Relaxed structures: K2PbPBr

In K2PbPBr, every K atom was replaced by Na, Rb, Ag or Cs. Each began in the structure of K2PbPBr, and the atoms and the lattice relaxed within its symmetry.

K2PbPBr (Cmmm), relaxed in PBE (VASP):
{"group": "Cmmm", "cell": {"a": 6.709, "b": 10.231, "c": 5.382}, "sites": [["Br", "2a", 0, 0, 0], ["K", "4j", 0, 0.1731, 0.5], ["P", "2c", 0, 0.5, 0.5], ["Pb", "2b", 0, 0.5, 0]]}

K2PbPBr (Cmmm), relaxed in SCAN (VASP):
{"group": "Cmmm", "cell": {"a": 6.53, "b": 10.071, "c": 5.357}, "sites": [["Br", "2a", 0, 0, 0], ["K", "4j", 0, 0.171, 0.5], ["P", "2c", 0, 0.5, 0.5], ["Pb", "2b", 0, 0.5, 0]]}

K2PbPBr (Cmmm), relaxed in LDA (SIESTA):
{"group": "Cmmm", "cell": {"a": 6.236, "b": 9.683, "c": 5.323}, "sites": [["Br", "2a", 0, 0, 0], ["K", "4j", 0, 0.1688, 0.5], ["P", "2c", 0, 0.5, 0.5], ["Pb", "2b", 0, 0.5, 0]]}

Na2PbPBr (Cmmm), unstable to distortion according to a learned potential, relaxed in PBE (VASP):
{"group": "Cmmm", "cell": {"a": 6.281, "b": 8.786, "c": 5.367}, "sites": [["Br", "2a", 0, 0, 0], ["Na", "4j", 0, 0.1739, 0.5], ["P", "2c", 0, 0.5, 0.5], ["Pb", "2b", 0, 0.5, 0]]}

Na2PbPBr (Cmmm), unstable to distortion according to a learned potential, relaxed in LDA (SIESTA):
{"group": "Cmmm", "cell": {"a": 5.998, "b": 8.445, "c": 5.313}, "sites": [["Br", "2a", 0, 0, 0], ["Na", "4j", 0, 0.1704, 0.5], ["P", "2c", 0, 0.5, 0.5], ["Pb", "2b", 0, 0.5, 0]]}

Rb2PbPBr (Cmmm), unstable to distortion according to a learned potential, relaxed in PBE (VASP):
{"group": "Cmmm", "cell": {"a": 6.886, "b": 10.909, "c": 5.404}, "sites": [["Br", "2a", 0, 0, 0], ["P", "2c", 0, 0.5, 0.5], ["Pb", "2b", 0, 0.5, 0], ["Rb", "4j", 0, 0.1745, 0.5]]}

Rb2PbPBr (Cmmm), unstable to distortion according to a learned potential, relaxed in SCAN (VASP):
{"group": "Cmmm", "cell": {"a": 6.653, "b": 10.753, "c": 5.384}, "sites": [["Br", "2a", 0, 0, 0], ["P", "2c", 0, 0.5, 0.5], ["Pb", "2b", 0, 0.5, 0], ["Rb", "4j", 0, 0.1728, 0.5]]}

Rb2PbPBr (Cmmm), unstable to distortion according to a learned potential, relaxed in LDA (SIESTA):
{"group": "Cmmm", "cell": {"a": 6.314, "b": 10.306, "c": 5.35}, "sites": [["Br", "2a", 0, 0, 0], ["P", "2c", 0, 0.5, 0.5], ["Pb", "2b", 0, 0.5, 0], ["Rb", "4j", 0, 0.1705, 0.5]]}

Ag2PbPBr (Cmmm), unstable to distortion according to a learned potential, relaxed in PBE (VASP):
{"group": "Cmmm", "cell": {"a": 5.733, "b": 7.592, "c": 5.967}, "sites": [["Ag", "4j", 0, 0.1807, 0.5], ["Br", "2a", 0, 0, 0], ["P", "2c", 0, 0.5, 0.5], ["Pb", "2b", 0, 0.5, 0]]}

Ag2PbPBr (Cmmm), unstable to distortion according to a learned potential, relaxed in SCAN (VASP):
{"group": "Cmmm", "cell": {"a": 5.661, "b": 7.492, "c": 5.88}, "sites": [["Ag", "4j", 0, 0.1803, 0.5], ["Br", "2a", 0, 0, 0], ["P", "2c", 0, 0.5, 0.5], ["Pb", "2b", 0, 0.5, 0]]}

Ag2PbPBr (Cmmm), unstable to distortion according to a learned potential, relaxed in LDA (SIESTA):
{"group": "Cmmm", "cell": {"a": 5.569, "b": 7.388, "c": 5.628}, "sites": [["Ag", "4j", 0, 0.1785, 0.5], ["Br", "2a", 0, 0, 0], ["P", "2c", 0, 0.5, 0.5], ["Pb", "2b", 0, 0.5, 0]]}

Cs2PbPBr (Cmmm), unstable to distortion according to a learned potential, relaxed in PBE (VASP):
{"group": "Cmmm", "cell": {"a": 7.105, "b": 11.779, "c": 5.423}, "sites": [["Br", "2a", 0, 0, 0], ["Cs", "4j", 0, 0.1758, 0.5], ["P", "2c", 0, 0.5, 0.5], ["Pb", "2b", 0, 0.5, 0]]}

Cs2PbPBr (Cmmm), unstable to distortion according to a learned potential, relaxed in SCAN (VASP):
{"group": "Cmmm", "cell": {"a": 6.823, "b": 11.682, "c": 5.41}, "sites": [["Br", "2a", 0, 0, 0], ["Cs", "4j", 0, 0.174, 0.5], ["P", "2c", 0, 0.5, 0.5], ["Pb", "2b", 0, 0.5, 0]]}

Cs2PbPBr (Cmmm), unstable to distortion according to a learned potential, relaxed in LDA (SIESTA):
{"group": "Cmmm", "cell": {"a": 6.388, "b": 11.102, "c": 5.379}, "sites": [["Br", "2a", 0, 0, 0], ["Cs", "4j", 0, 0.1709, 0.5], ["P", "2c", 0, 0.5, 0.5], ["Pb", "2b", 0, 0.5, 0]]}

Ag2PbPBr (Cmmm), held on the lattice of K2PbPBr, relaxed in r2SCAN (VASP):
{"group": "Cmmm", "cell": {"a": 6.629, "b": 10.221, "c": 5.23}, "sites": [["Ag", "4j", 0, 0.2572, 0.5], ["Br", "2a", 0, 0, 0], ["P", "2c", 0, 0.5, 0.5], ["Pb", "2b", 0, 0.5, 0]]}

Ag2PbPBr (Cmmm), held on the lattice of K2PbPBr, relaxed in PBE (VASP):
{"group": "Cmmm", "cell": {"a": 6.79, "b": 10.317, "c": 5.255}, "sites": [["Ag", "4j", 0, 0.2589, 0.5], ["Br", "2a", 0, 0, 0], ["P", "2c", 0, 0.5, 0.5], ["Pb", "2b", 0, 0.5, 0]]}

Ag2PbPBr (Cmmm), held on the lattice of K2PbPBr, relaxed in SCAN (VASP):
{"group": "Cmmm", "cell": {"a": 6.58, "b": 10.169, "c": 5.234}, "sites": [["Ag", "4j", 0, 0.259, 0.5], ["Br", "2a", 0, 0, 0], ["P", "2c", 0, 0.5, 0.5], ["Pb", "2b", 0, 0.5, 0]]}

Ag2PbPBr (Cmmm), held on the lattice of K2PbPBr, relaxed in LDA (SIESTA):
{"group": "Cmmm", "cell": {"a": 6.276, "b": 9.773, "c": 5.209}, "sites": [["Ag", "4j", 0, 0.2462, 0.5], ["Br", "2a", 0, 0, 0], ["P", "2c", 0, 0.5, 0.5], ["Pb", "2b", 0, 0.5, 0]]}
